Relaxed structures from a DFT study of an O vacancy holding one H in amorphous In-Ga-Zn oxide (In:Ga:Zn = 5:1:6)

They can include metastable forms and reference structures, such as a clean host or a free molecule. Learned potentials proposed many of the starting structures, and made any amorphous part.

A periodic cell (Ga6HIn30O89Zn36, charge +1), relaxed in r2SCAN:
162
Lattice="12.7649 0 0 0 12.7649 0 0 0 12.7649" pbc="T T T"
Ga 5.031 0.071 0.052
Zn 3.504 10.026 0.07
O 3.417 0.927 0.203
O 2.917 4.475 0.218
Zn 3.01 6.571 0.204
Zn 7.402 8.376 0.21
O 7.526 10.367 0.31
Ga 1.847 12.691 0.37
O 8.612 6.9 0.467
Zn 10.339 7.806 0.471
O 9.363 12.598 0.535
O 5.606 2.97 0.634
Zn 5.934 4.9 0.564
O 5.047 6.661 0.615
Zn 3.663 2.81 0.659
Zn 9.055 2.43 0.862
O 9.612 4.362 0.991
O 0.024 4.832 0.965
O 11.062 2.076 1.191
Ga 11.339 3.886 1.559
O 10.149 9.526 1.571
O 0.596 9.297 1.849
In 6.054 10.627 1.83
O 5.408 0.1 1.941
O 2.111 6.606 1.871
In 0.13 7.069 1.919
O 4.088 9.869 1.94
Zn 1.873 4.498 1.975
O 11.825 12.33 2.012
O 6.775 8.582 2.119
O 2.072 12.189 2.135
Zn 6.269 2.027 2.157
O 8.115 1.633 2.309
In 8.868 5.843 2.344
O 10.857 6.686 2.294
Ga 5.733 7.096 2.303
O 6.772 5.49 2.364
Zn 8.745 12.551 2.469
O 2.888 2.694 2.601
In 3.514 0.688 2.815
In 11.782 10.459 2.814
Zn 8.649 9.235 2.901
In 2.35 10.202 2.999
In 11.577 1.253 3.215
O 7.708 11.007 3.236
O 11.658 3.428 3.335
Zn 2.834 6.736 3.679
O 4.792 6.914 3.814
O 6.264 2.838 3.93
O 8.883 4.231 3.922
O 8.715 7.471 3.897
O 2.062 4.952 3.978
O 9.696 0.63 4.145
O 0.217 7.314 4.114
Zn 8.4 2.239 4.221
Zn 6.878 4.676 4.166
O 0.674 10.58 4.245
In 10.853 7.458 4.291
O 10.719 9.592 4.35
H 3.704 11.25 4.271
O 2.716 8.611 4.448
O 0.294 1.084 4.655
Ga 10.541 4.016 4.692
O 3.76 1.139 4.812
In 2.789 3.116 4.791
Zn 0.88 8.801 5.139
Zn 0.584 5.364 5.221
O 11.329 5.56 5.182
Zn 7.335 11.039 5.19
In 4.563 8.282 5.405
Zn 0.523 12.112 5.414
In 5.715 1.776 5.633
O 7.073 5.688 5.848
O 6.55 9.033 5.817
O 6.104 12.444 5.791
O 10.601 2.691 5.944
In 4.039 11.969 5.942
Zn 9.846 12.704 5.936
In 8.081 7.577 5.959
O 1.19 3.458 6.063
Zn 12.499 2.138 6.156
O 7.644 2.479 6.3
O 4.418 3.351 6.307
O 3.924 6.561 6.407
O 10.146 7.877 6.385
O 8.87 10.955 6.353
O 11.611 11.942 6.432
Zn 5.244 5.168 6.513
In 10.851 9.927 6.47
O 2 11.927 6.72
O 4.166 9.885 6.899
Zn 11.148 6.277 7.045
O 0.352 9.155 6.98
Zn 7.881 4.398 7.234
O 0.34 5.792 7.224
O 9.665 5.186 7.593
O 4.134 0.587 7.698
Zn 10.511 3.349 7.798
In 2.204 10.005 7.782
O 9.513 0.205 7.995
In 6.031 9.337 7.975
In 1.096 3.961 8.128
Zn 0.477 7.488 8.091
In 8.042 1.613 8.178
O 12.236 2.578 8.173
O 6.109 4.437 8.215
Ga 2.278 0.205 8.325
O 8.103 9.002 8.367
Zn 11.475 12.357 8.386
In 4.31 2.817 8.481
In 3.743 6.627 8.475
O 5.702 7.393 8.513
O 2.996 4.657 8.65
O 10.74 10.447 8.6
In 8.641 11.053 8.596
O 2.266 8.076 8.717
O 2.163 1.978 8.834
Zn 5.42 12.661 8.936
O 9.032 3.153 9.039
O 6.227 1.661 9.114
O 6.346 11.063 9.112
O 11.567 7.151 9.155
O 0.411 12.644 9.226
O 2.768 11.38 9.275
Zn 10.065 5.808 9.421
In 6.422 5.742 9.805
In 11.26 9.03 9.993
O 8.381 6.36 10.149
Zn 8.214 8.267 10.147
In 0.269 1.808 10.198
O 0.782 3.869 10.425
O 4.417 6.116 10.499
O 0.493 9.424 10.486
Zn 1.203 11.327 10.454
O 4.379 3.059 10.579
Zn 1.883 8.051 10.64
Zn 9.962 2.907 10.735
O 8.51 11.469 10.696
In 2.876 4.507 10.85
O 11.099 1.396 10.88
O 10.615 4.83 11.065
O 6.564 8.616 11.201
Zn 6.617 10.689 11.205
In 6.328 2.656 11.265
O 1.654 6.268 11.296
O 9.733 8.787 11.358
O 6.276 0.581 11.642
O 6.914 4.697 11.626
In 12.56 5.431 11.642
Zn 4.964 7.678 11.553
Zn 8.251 0.345 11.709
O 8.417 2.279 11.793
Zn 8.805 5.365 11.965
O 3.206 8.366 11.995
O 11.552 11.044 12.017
O 0.664 0.878 12.184
O 1.839 11.016 12.316
O 5.049 11.062 12.399
In 9.529 10.62 12.512
O 12.199 7.556 12.642
In 0.181 9.633 12.617
In 11.432 0.358 12.729

A periodic cell (Ga6HIn30O89Zn36, charge +1), relaxed in HSE06:
162
Lattice="12.7649 0 0 0 12.7649 0 0 0 12.7649" pbc="T T T"
Ga 5.019 0.077 0.055
Zn 3.501 10.027 0.06
O 3.41 0.927 0.162
O 2.908 4.459 0.209
Zn 3.004 6.557 0.201
Zn 7.41 8.377 0.221
O 7.546 10.368 0.328
Ga 1.856 12.687 0.356
O 8.634 6.905 0.465
Zn 10.357 7.817 0.468
O 9.37 12.598 0.526
O 5.6 2.976 0.637
Zn 5.938 4.902 0.56
O 5.039 6.654 0.626
Zn 3.659 2.8 0.675
Zn 9.061 2.429 0.854
O 9.625 4.36 0.993
O 0.021 4.806 0.968
O 11.059 2.067 1.214
Ga 11.34 3.872 1.572
O 10.158 9.535 1.564
O 0.595 9.313 1.844
In 6.044 10.63 1.813
O 5.375 0.113 1.942
O 2.095 6.591 1.866
In 0.134 7.09 1.92
O 4.079 9.903 1.939
Zn 1.869 4.494 1.978
O 11.787 12.331 2.041
O 6.752 8.588 2.11
O 2.079 12.199 2.123
Zn 6.259 2.014 2.155
O 8.107 1.631 2.29
In 8.885 5.843 2.324
O 10.871 6.68 2.294
Ga 5.733 7.091 2.304
O 6.791 5.504 2.358
Zn 8.747 12.556 2.458
O 2.901 2.684 2.615
In 3.498 0.68 2.843
Zn 8.631 9.246 2.85
In 11.791 10.461 2.813
In 2.351 10.216 2.995
In 11.562 1.249 3.235
O 7.685 11.011 3.222
O 11.657 3.421 3.344
Zn 2.837 6.745 3.661
O 4.793 6.929 3.815
O 8.726 7.478 3.845
O 6.278 2.827 3.934
O 8.9 4.237 3.91
O 2.08 4.952 3.989
Zn 6.896 4.664 4.143
O 0.216 7.323 4.102
O 9.679 0.642 4.151
Zn 8.4 2.246 4.195
O 0.686 10.592 4.226
In 10.858 7.461 4.274
O 10.757 9.581 4.349
H 3.695 11.294 4.269
O 2.726 8.624 4.437
O 0.263 1.063 4.668
Ga 10.55 4.03 4.694
O 3.763 1.16 4.821
In 2.814 3.131 4.8
Zn 0.878 8.818 5.121
Zn 0.593 5.365 5.231
O 11.331 5.578 5.178
Zn 7.317 11.064 5.174
In 4.549 8.279 5.413
Zn 0.511 12.094 5.43
In 5.724 1.782 5.634
O 7.08 5.677 5.827
O 6.541 8.996 5.825
O 6.08 12.457 5.778
O 10.617 2.708 5.939
In 8.058 7.552 5.861
Zn 9.833 12.708 5.943
In 4.028 11.985 5.953
Zn 12.515 2.159 6.15
O 1.222 3.452 6.069
O 7.64 2.475 6.312
O 4.434 3.341 6.325
O 10.089 7.88 6.343
O 8.841 10.964 6.346
O 3.958 6.572 6.442
O 11.584 11.91 6.425
Zn 5.26 5.164 6.54
In 10.775 9.926 6.453
O 2.002 11.924 6.727
O 4.177 9.888 6.892
Zn 11.132 6.301 7.04
O 0.404 9.151 6.974
Zn 7.9 4.404 7.231
O 0.345 5.777 7.224
O 9.684 5.173 7.602
O 4.125 0.572 7.715
Zn 10.532 3.346 7.795
In 2.226 9.991 7.777
O 9.479 0.196 8.006
In 6.049 9.328 7.973
In 1.11 3.957 8.128
Zn 0.504 7.482 8.061
In 8.038 1.627 8.183
O 12.261 2.59 8.178
O 6.143 4.458 8.222
Ga 2.271 0.19 8.335
O 8.101 9.04 8.41
Zn 11.476 12.322 8.37
In 4.295 2.795 8.486
In 3.749 6.626 8.5
O 5.685 7.419 8.577
O 10.723 10.433 8.582
In 8.628 11.064 8.614
O 3.001 4.653 8.654
O 2.278 8.068 8.735
O 2.169 1.962 8.842
Zn 5.425 12.663 8.945
O 9.057 3.135 9.034
O 6.23 1.662 9.109
O 11.536 7.178 9.065
O 6.335 11.057 9.106
O 0.397 12.648 9.228
O 2.737 11.358 9.273
Zn 10.064 5.812 9.426
In 6.425 5.741 9.813
In 11.253 9.014 9.956
In 0.271 1.802 10.2
O 8.377 6.363 10.152
Zn 8.209 8.27 10.168
O 0.802 3.847 10.436
O 4.421 6.096 10.51
O 0.46 9.41 10.501
Zn 1.177 11.313 10.453
O 4.392 3.068 10.562
Zn 9.96 2.905 10.738
Zn 1.868 8.043 10.652
O 8.497 11.468 10.706
In 2.884 4.496 10.849
O 11.12 1.421 10.914
O 10.639 4.844 11.066
O 6.563 8.611 11.231
Zn 6.62 10.675 11.212
In 6.321 2.66 11.276
O 1.643 6.249 11.29
O 9.761 8.803 11.349
O 6.916 4.694 11.622
Zn 4.957 7.668 11.555
Zn 8.235 0.345 11.727
O 6.265 0.595 11.655
In 12.585 5.376 11.669
O 8.407 2.284 11.788
Zn 8.811 5.374 11.958
O 3.203 8.358 11.998
O 11.556 11.065 12.049
O 0.66 0.865 12.186
O 1.83 11.008 12.316
O 5.062 11.065 12.418
In 9.537 10.629 12.503
In 0.162 9.639 12.62
In 11.438 0.366 12.747
O 12.219 7.561 12.661

A periodic cell (Ga6In30O90Zn36), relaxed in r2SCAN:
162
Lattice="12.7649 0 0 0 12.7649 0 0 0 12.7649" pbc="T T T"
Zn 3.021 6.59 0.186
O 2.943 4.416 0.264
Zn 7.318 8.436 0.299
O 7.333 10.446 0.386
Ga 1.874 12.731 0.351
O 8.558 6.937 0.505
Zn 10.301 7.824 0.488
O 9.321 12.598 0.532
O 5.61 2.964 0.617
Zn 5.9 4.889 0.574
O 5.048 6.666 0.619
Zn 3.658 2.715 0.768
Zn 9.029 2.431 0.866
O 0 4.83 0.948
O 9.592 4.375 0.995
O 11.031 2.067 1.177
Ga 11.32 3.875 1.541
O 10.086 9.538 1.602
O 4.091 9.789 1.673
O 5.437 0.053 1.76
O 2.098 6.626 1.839
O 0.568 9.273 1.842
Zn 1.853 4.548 1.917
In 0.115 7.087 1.895
O 11.778 12.322 2.011
Zn 6.244 2.004 2.135
In 5.952 10.652 2.1
O 2.104 12.187 2.085
O 6.748 8.591 2.229
O 8.099 1.625 2.316
O 10.846 6.698 2.294
Ga 5.719 7.081 2.317
O 6.764 5.483 2.379
In 8.855 5.858 2.361
Zn 8.733 12.545 2.473
O 3.055 2.467 2.665
In 11.835 10.464 2.826
Zn 8.624 9.227 2.945
In 3.655 0.432 2.996
In 2.513 10.229 2.978
In 11.575 1.246 3.208
O 11.653 3.417 3.316
O 7.726 11.017 3.309
Zn 2.819 6.709 3.653
O 4.775 6.874 3.824
O 6.271 2.823 3.924
O 8.88 4.232 3.915
O 2.073 4.879 3.888
O 8.738 7.481 3.942
O 4.148 11.286 3.994
O 0.25 7.262 4.107
O 9.697 0.627 4.152
Zn 8.388 2.233 4.219
Zn 6.877 4.671 4.184
O 0.77 10.6 4.205
In 10.876 7.446 4.299
O 2.733 8.584 4.398
O 10.831 9.569 4.377
O 0.292 1.078 4.651
Ga 10.537 4 4.677
In 2.807 3.046 4.751
O 3.792 1.125 4.979
Zn 0.897 8.813 5.062
Zn 0.6 5.327 5.183
O 11.341 5.536 5.161
Zn 7.35 11.064 5.253
In 4.572 8.306 5.371
Zn 0.579 12.107 5.405
In 5.74 1.811 5.667
O 6.556 9.038 5.829
O 10.617 2.69 5.938
O 7.086 5.715 5.854
O 6.226 12.512 5.921
Zn 9.882 12.652 5.919
O 1.211 3.468 6.031
In 8.111 7.608 6.019
In 4.162 11.953 6.014
Zn 12.515 2.136 6.151
O 7.675 2.534 6.289
O 4.429 3.382 6.322
O 3.952 6.604 6.434
O 10.192 7.86 6.402
O 8.929 10.897 6.351
O 11.657 11.928 6.437
Zn 5.25 5.194 6.519
In 10.922 9.901 6.497
O 2.067 11.924 6.696
O 0.351 9.132 6.927
O 4.165 9.873 6.891
Zn 11.164 6.234 7.023
Zn 7.883 4.417 7.248
O 0.338 5.779 7.217
O 9.673 5.187 7.604
In 2.192 9.983 7.741
Zn 10.519 3.344 7.792
O 4.185 0.533 7.869
O 9.518 0.174 7.98
In 6.013 9.347 7.975
In 8.06 1.595 8.132
In 1.107 3.943 8.115
Zn 0.437 7.485 8.083
O 12.243 2.575 8.158
O 6.12 4.489 8.215
Ga 2.321 0.176 8.335
O 8.097 8.942 8.337
Zn 11.469 12.353 8.393
In 4.301 2.793 8.472
In 3.723 6.62 8.5
O 5.647 7.451 8.631
O 10.741 10.43 8.622
In 8.635 11.021 8.584
O 2.984 4.651 8.665
O 2.226 8.057 8.702
O 2.147 1.965 8.807
O 9.048 3.129 9.024
O 6.417 11.095 9.022
O 6.275 1.75 9.093
O 11.574 7.154 9.211
O 0.401 12.641 9.229
Zn 5.479 12.728 9.226
O 2.715 11.313 9.257
Zn 10.066 5.818 9.425
In 6.408 5.747 9.831
In 11.22 9.035 10.059
In 0.264 1.791 10.206
O 8.378 6.353 10.155
Zn 8.186 8.258 10.151
O 0.77 3.852 10.431
Zn 1.177 11.307 10.438
O 4.398 6.077 10.533
O 0.459 9.408 10.502
O 4.383 3.06 10.553
Zn 1.824 8.016 10.623
Zn 9.947 2.898 10.734
O 8.479 11.424 10.717
O 11.076 1.375 10.861
In 2.866 4.463 10.883
O 10.591 4.823 11.071
O 6.575 8.602 11.244
Zn 6.585 10.658 11.191
In 6.328 2.681 11.255
O 1.646 6.236 11.323
O 9.668 8.786 11.392
O 6.253 0.583 11.495
Zn 4.951 7.684 11.518
O 6.912 4.711 11.645
In 12.532 5.434 11.625
Zn 8.222 0.336 11.687
O 8.406 2.27 11.799
O 4.822 11.17 11.836
O 3.186 8.342 11.923
Zn 8.789 5.4 11.987
O 11.459 11.005 12.028
O 0.622 0.894 12.208
O 1.772 11.041 12.294
O 12.151 7.556 12.622
In 0.153 9.657 12.627
Zn 3.502 10.073 12.623
In 9.415 10.607 12.569
Ga 4.986 0.014 12.66
In 11.401 0.331 12.716
O 3.411 0.94 12.764

A periodic cell (Ga6HIn30O89Zn36, net moment 1 μB), relaxed in r2SCAN:
162
Lattice="12.7649 0 0 0 12.7649 0 0 0 12.7649" pbc="T T T"
Ga 5.006 12.665 0.14
O 2.886 4.466 0.214
Zn 3.002 6.576 0.178
Ga 1.841 12.619 0.182
O 3.417 0.864 0.259
Zn 7.33 8.511 0.44
O 8.548 6.963 0.523
Zn 10.317 7.807 0.483
O 7.347 10.491 0.498
O 9.39 12.626 0.484
Zn 5.847 4.878 0.619
O 5.038 6.676 0.636
Zn 9.043 2.43 0.75
Zn 3.589 2.771 0.656
O 5.508 2.988 0.774
O 0.005 4.845 0.922
O 9.577 4.383 0.977
O 11.053 2.111 1.135
Ga 11.321 3.912 1.524
O 10.094 9.51 1.581
O 0.542 9.289 1.755
O 4.046 9.986 1.752
O 2.112 6.619 1.855
In 0.128 7.065 1.869
Zn 1.837 4.51 1.964
O 1.836 12.142 1.954
O 11.631 12.348 2.04
O 8.093 1.576 2.141
Zn 6.203 1.81 2.126
O 5.261 12.731 2.052
O 10.876 6.669 2.308
Ga 5.728 7.05 2.329
O 6.757 8.562 2.347
O 6.771 5.458 2.357
In 8.861 5.87 2.372
In 5.985 10.594 2.387
Zn 8.808 12.525 2.419
O 2.734 2.677 2.571
In 3.261 0.626 2.75
In 11.751 10.454 2.75
In 2.293 10.183 2.853
Zn 8.765 9.277 3.131
In 11.579 1.284 3.193
O 11.664 3.453 3.303
O 7.865 11.059 3.369
Zn 2.792 6.788 3.69
O 4.753 6.848 3.815
O 6.401 2.66 3.934
O 8.897 4.2 3.9
Zn 8.403 2.227 3.994
O 2.053 4.985 3.98
O 8.78 7.371 3.968
H 3.125 11.63 3.976
O 9.686 0.726 4.138
Zn 6.819 4.547 4.074
O 0.26 7.298 4.099
O 0.609 10.534 4.176
In 10.921 7.46 4.31
O 10.611 9.613 4.271
O 2.771 8.688 4.394
O 0.393 1.064 4.54
O 5.342 10.397 4.598
O 3.864 1.192 4.681
In 2.802 3.126 4.727
Ga 10.55 4.015 4.675
Zn 0.937 8.803 5.109
Zn 0.579 5.354 5.249
In 4.788 8.402 5.221
O 11.309 5.545 5.255
Zn 7.187 11.011 5.311
Zn 0.561 12.08 5.33
In 4.104 11.968 5.546
In 5.718 1.843 5.726
O 6.9 5.517 5.717
Zn 9.774 0.028 5.941
O 10.712 2.677 5.901
O 1.23 3.458 6.045
In 8.266 7.165 6.048
Zn 12.622 2.079 6.066
O 6.766 8.636 6.129
O 6.082 12.552 6.131
O 4.378 3.438 6.212
O 11.601 12.003 6.323
Zn 5.103 5.237 6.413
O 10.311 7.944 6.359
In 10.798 10.001 6.401
O 8.814 11.045 6.416
O 7.61 2.472 6.514
O 4.033 6.827 6.473
O 2.156 11.965 6.55
O 0.374 9.159 6.936
Zn 7.728 4.343 7.133
Zn 11.085 6.262 7.125
O 0.318 5.755 7.253
O 9.154 5.683 7.396
In 2.313 9.941 7.562
O 4.154 0.815 7.658
Zn 10.605 2.966 7.766
O 9.583 0.368 8.028
O 12.362 2.39 8.086
In 1.117 3.931 8.118
Zn 0.46 7.497 8.054
In 6.506 9.073 8.149
Ga 2.388 0.202 8.235
O 6 4.375 8.249
Zn 11.565 12.417 8.29
In 8.084 1.752 8.42
Zn 5.596 12.585 8.375
In 4.327 2.822 8.534
In 3.775 6.65 8.527
O 10.811 10.558 8.545
O 3.013 4.663 8.636
O 2.258 8.066 8.695
O 8.503 9.008 8.746
In 8.713 11.155 8.65
O 5.744 7.345 8.805
O 6.479 11.012 8.838
O 2.179 1.953 8.877
O 9.252 3.413 8.96
O 11.462 7.061 9.07
O 2.825 11.297 9.072
O 0.505 12.587 9.138
O 6.305 1.493 9.321
Zn 9.84 5.667 9.319
In 11.079 8.965 9.813
In 6.37 5.579 9.903
In 0.351 1.739 10.164
Zn 1.245 11.148 10.229
O 8.305 6.279 10.276
O 0.743 3.862 10.363
O 0.352 9.341 10.386
Zn 8.233 8.175 10.473
O 4.364 3.053 10.63
O 4.375 6.055 10.574
Zn 1.833 8.052 10.605
O 11.137 1.399 10.799
Zn 10.095 2.973 10.758
O 8.41 11.456 10.755
In 2.828 4.49 10.852
O 10.588 4.876 11.04
O 1.62 6.263 11.264
Zn 6.589 10.715 11.296
In 6.256 2.582 11.414
O 6.567 8.666 11.359
Zn 4.983 7.657 11.536
O 9.817 8.81 11.456
O 8.471 2.31 11.634
In 12.518 5.465 11.588
Zn 8.266 0.371 11.707
O 6.874 4.613 11.729
O 4.815 11.221 11.841
O 3.197 8.333 11.929
Zn 8.763 5.365 12.05
O 1.793 10.955 12.122
O 11.483 11.078 12.077
O 6.428 0.69 12.191
O 0.663 0.937 12.153
In 0.092 9.618 12.504
O 12.172 7.52 12.622
Zn 3.561 10.043 12.639
In 9.437 10.626 12.59
In 11.436 0.37 12.694

A periodic cell (Ga6HIn30O89Zn36, net moment 1 μB), relaxed in HSE06:
162
Lattice="12.7649 0 0 0 12.7649 0 0 0 12.7649" pbc="T T T"
O 2.869 4.452 0.204
Zn 3.019 6.562 0.173
Ga 1.838 12.628 0.196
Ga 4.992 12.673 0.152
O 3.409 0.87 0.258
O 8.575 6.956 0.523
Zn 10.332 7.818 0.478
Zn 7.342 8.497 0.473
O 7.378 10.487 0.539
O 9.399 12.617 0.464
Zn 5.869 4.882 0.61
O 5.042 6.667 0.647
Zn 9.054 2.424 0.738
Zn 3.596 2.777 0.677
O 5.509 2.998 0.775
O 12.758 4.829 0.916
O 9.593 4.377 0.973
O 11.057 2.093 1.142
Ga 11.323 3.889 1.524
O 10.107 9.521 1.57
O 2.095 6.609 1.837
O 0.545 9.308 1.75
O 4.04 10.016 1.758
In 0.13 7.089 1.863
Zn 1.823 4.511 1.956
O 1.851 12.161 1.967
O 11.626 12.34 2.039
O 8.098 1.566 2.125
Zn 6.211 1.806 2.114
O 5.247 12.734 2.059
O 10.89 6.675 2.301
Ga 5.731 7.032 2.336
O 6.795 5.463 2.357
In 8.883 5.866 2.357
O 6.738 8.556 2.358
In 5.973 10.582 2.404
Zn 8.8 12.516 2.397
O 2.738 2.679 2.582
In 3.267 0.638 2.759
In 11.762 10.459 2.75
In 2.293 10.194 2.853
Zn 8.777 9.287 3.121
In 11.572 1.265 3.195
O 11.665 3.43 3.297
O 7.851 11.06 3.36
Zn 2.794 6.79 3.66
O 4.753 6.834 3.818
O 6.417 2.645 3.934
O 8.918 4.194 3.875
Zn 8.414 2.22 3.964
O 2.055 4.987 3.979
O 8.795 7.359 3.952
H 3.142 11.631 3.972
O 9.687 0.721 4.138
Zn 6.85 4.531 4.063
O 0.253 7.319 4.083
O 0.619 10.542 4.164
In 10.927 7.462 4.29
O 10.618 9.61 4.252
O 2.783 8.686 4.369
O 0.344 1.044 4.564
O 5.343 10.373 4.613
O 3.836 1.205 4.687
In 2.807 3.142 4.729
Ga 10.561 4.019 4.658
Zn 0.951 8.813 5.099
Zn 0.585 5.354 5.249
O 11.317 5.55 5.23
In 4.784 8.387 5.214
Zn 7.171 11.067 5.292
Zn 0.561 12.065 5.354
In 4.101 11.967 5.528
In 5.706 1.857 5.718
O 6.928 5.482 5.717
Zn 9.779 0.014 5.942
O 10.703 2.698 5.896
O 1.244 3.462 6.046
In 8.275 7.128 6.017
Zn 12.614 2.11 6.063
O 6.748 8.542 6.139
O 6.045 12.58 6.071
O 4.381 3.451 6.197
O 10.3 7.945 6.325
O 11.586 11.954 6.324
Zn 5.125 5.245 6.414
In 10.727 9.995 6.381
O 8.793 11.036 6.398
O 4.077 6.845 6.515
O 7.572 2.464 6.553
O 2.185 11.976 6.559
O 0.448 9.159 6.937
Zn 11.095 6.279 7.1
Zn 7.736 4.333 7.169
O 0.318 5.755 7.251
O 9.177 5.681 7.397
In 2.347 9.939 7.588
O 4.17 0.859 7.698
Zn 10.597 2.997 7.755
O 9.559 0.324 8.035
Zn 0.489 7.501 8.037
O 12.354 2.438 8.09
In 1.114 3.937 8.118
In 6.489 9.054 8.118
Ga 2.397 0.213 8.232
O 5.981 4.412 8.258
Zn 11.556 12.355 8.289
In 8.089 1.718 8.418
Zn 5.577 12.606 8.438
In 4.307 2.85 8.53
O 10.775 10.519 8.531
O 3.002 4.666 8.637
In 3.775 6.646 8.55
In 8.681 11.13 8.649
O 2.275 8.06 8.719
O 8.462 9.002 8.738
O 6.484 11.013 8.711
O 2.157 1.953 8.87
O 9.222 3.386 8.94
O 5.68 7.43 8.948
O 11.458 7.098 9.037
O 2.819 11.317 9.078
O 0.487 12.593 9.134
Zn 9.852 5.746 9.327
O 6.349 1.47 9.371
In 11.106 8.974 9.825
In 6.358 5.585 9.917
In 0.339 1.74 10.151
Zn 1.245 11.172 10.244
O 8.286 6.289 10.27
O 0.753 3.851 10.369
O 0.356 9.353 10.405
Zn 8.22 8.191 10.473
O 4.37 3.052 10.611
O 4.366 6.02 10.595
Zn 1.826 8.042 10.622
Zn 10.069 2.983 10.735
O 11.146 1.43 10.814
O 8.373 11.438 10.755
In 2.822 4.475 10.854
O 10.601 4.894 11.022
O 1.608 6.248 11.26
In 6.254 2.576 11.409
O 6.582 8.658 11.418
O 9.825 8.821 11.44
Zn 6.599 10.687 11.39
Zn 4.98 7.661 11.497
O 8.466 2.303 11.634
In 12.531 5.433 11.604
Zn 8.24 0.36 11.714
O 6.88 4.6 11.714
O 3.207 8.329 11.93
O 4.821 11.226 11.86
Zn 8.767 5.369 12.037
O 0.657 0.911 12.135
O 1.791 10.964 12.14
O 11.484 11.084 12.074
O 6.417 0.709 12.231
In 0.09 9.636 12.511
O 12.189 7.537 12.627
Zn 3.554 10.043 12.639
In 9.449 10.626 12.579
In 11.434 0.374 12.683

A periodic cell (Ga6HIn30O89Zn36, charge -1), relaxed in r2SCAN:
162
Lattice="12.7649 0 0 0 12.7649 0 0 0 12.7649" pbc="T T T"
O 3.438 0.959 0.025
O 3.011 4.536 0.189
Zn 3.247 6.634 0.17
Ga 4.96 12.693 0.168
Ga 1.904 12.748 0.33
Zn 7.208 8.388 0.372
O 8.559 6.923 0.517
Zn 10.302 7.805 0.452
O 7.316 10.451 0.48
O 9.431 12.571 0.468
Zn 5.845 4.892 0.64
Zn 9.063 2.443 0.734
Zn 3.587 2.773 0.723
O 5.181 6.721 0.678
O 5.516 3.007 0.824
O 9.632 4.365 0.947
O 12.762 4.871 0.851
O 11.082 2.066 1.1
Ga 11.37 3.87 1.482
O 10.128 9.506 1.56
O 4.057 9.945 1.733
O 2.138 6.657 1.759
In 0.149 7.098 1.825
O 0.576 9.319 1.777
Zn 1.84 4.575 1.861
O 11.837 12.301 1.923
O 8.104 1.552 2.096
Zn 6.201 1.756 2.131
O 2.074 12.289 2.094
O 5.213 12.732 2.069
O 10.902 6.689 2.274
O 6.856 8.517 2.324
In 6.017 10.561 2.321
O 2.551 2.77 2.446
O 6.827 5.398 2.416
In 8.903 5.829 2.358
Ga 5.817 7.009 2.398
Zn 8.811 12.507 2.366
In 11.754 10.448 2.772
In 2.341 10.252 2.857
In 11.661 1.226 3.117
Zn 8.748 9.195 3.062
In 3.342 0.789 3.175
O 11.722 3.403 3.261
O 7.948 11.031 3.268
Zn 2.82 6.828 3.601
O 8.947 4.115 3.845
O 4.767 6.795 3.822
Zn 8.448 2.147 3.942
O 6.448 2.556 3.986
O 2.052 5.063 3.96
O 8.809 7.307 3.992
O 9.762 0.667 4.072
Zn 6.903 4.453 4.114
O 0.262 7.325 4.085
O 0.639 10.562 4.17
H 3.173 11.605 4.198
In 10.929 7.446 4.293
O 2.786 8.699 4.35
O 10.623 9.596 4.277
O 5.508 10.232 4.41
O 0.366 1.017 4.58
In 2.741 3.193 4.647
Ga 10.594 3.954 4.625
Zn 0.976 8.822 5.1
Zn 0.584 5.413 5.215
O 11.32 5.504 5.198
In 4.776 8.347 5.247
Zn 7.266 10.991 5.151
Zn 0.585 12.048 5.405
In 4.251 11.518 5.649
In 5.715 1.765 5.792
O 7.005 5.393 5.777
O 6.057 12.506 5.805
Zn 9.813 0.001 5.908
O 10.673 2.632 5.879
O 1.173 3.511 6.006
Zn 12.598 2.087 6.059
In 8.286 7.134 6.109
O 6.737 8.475 6.122
O 4.356 3.352 6.171
Zn 5.163 5.156 6.366
O 10.36 7.899 6.367
In 10.774 9.964 6.416
O 8.808 11.038 6.352
O 11.603 11.95 6.36
O 4.051 6.691 6.452
O 2.178 11.924 6.611
O 7.527 2.394 6.66
O 0.448 9.199 6.933
O 4.248 9.789 6.92
Zn 11.101 6.183 7.078
Zn 7.781 4.27 7.283
O 0.274 5.804 7.266
O 9.226 5.667 7.464
O 4.245 0.843 7.662
Zn 10.519 2.903 7.75
In 2.299 9.99 7.75
O 9.571 0.3 8.022
In 6.179 9.229 7.984
O 12.315 2.422 8.07
In 1.06 3.951 8.095
Zn 0.395 7.561 8.079
Ga 2.404 0.241 8.178
O 5.951 4.436 8.256
Zn 11.53 12.343 8.335
In 8.024 1.587 8.51
In 4.293 2.868 8.516
In 3.707 6.609 8.466
O 8.234 9.011 8.543
O 2.952 4.648 8.62
O 10.739 10.497 8.562
In 8.627 11.09 8.604
O 2.232 8.065 8.702
O 2.157 1.967 8.804
O 9.132 3.311 8.917
O 6.42 11.096 8.893
Zn 5.328 12.587 8.861
O 5.497 7.599 9.018
O 0.487 12.581 9.143
O 11.506 7.2 9.208
O 2.917 11.45 9.17
Zn 9.887 5.929 9.356
O 6.277 1.464 9.502
In 6.293 5.584 9.953
In 11.203 9.125 10.02
In 0.335 1.741 10.138
O 8.224 6.322 10.228
Zn 8.161 8.247 10.285
O 0.715 3.848 10.353
O 0.491 9.476 10.425
Zn 1.363 11.336 10.38
O 4.367 3.094 10.597
O 4.317 6.034 10.582
Zn 1.803 8.043 10.622
Zn 10.041 3.001 10.701
O 8.414 11.461 10.737
O 11.123 1.431 10.774
In 2.793 4.492 10.863
O 10.543 4.917 10.977
Zn 4.912 7.896 11.013
O 1.574 6.262 11.199
O 6.58 8.708 11.332
Zn 6.59 10.73 11.295
O 9.708 8.777 11.408
In 6.224 2.571 11.473
In 12.476 5.516 11.527
O 8.474 2.295 11.638
Zn 8.253 0.358 11.725
O 6.878 4.6 11.737
O 4.812 11.272 11.804
O 3.25 8.368 11.856
O 11.428 10.99 11.923
Zn 8.737 5.387 12.009
O 0.657 0.851 12.117
O 6.454 0.701 12.319
O 1.829 11.045 12.274
In 11.432 0.321 12.617
O 12.168 7.607 12.583
In 0.151 9.704 12.554
Zn 3.589 10.066 12.636
In 9.38 10.57 12.577
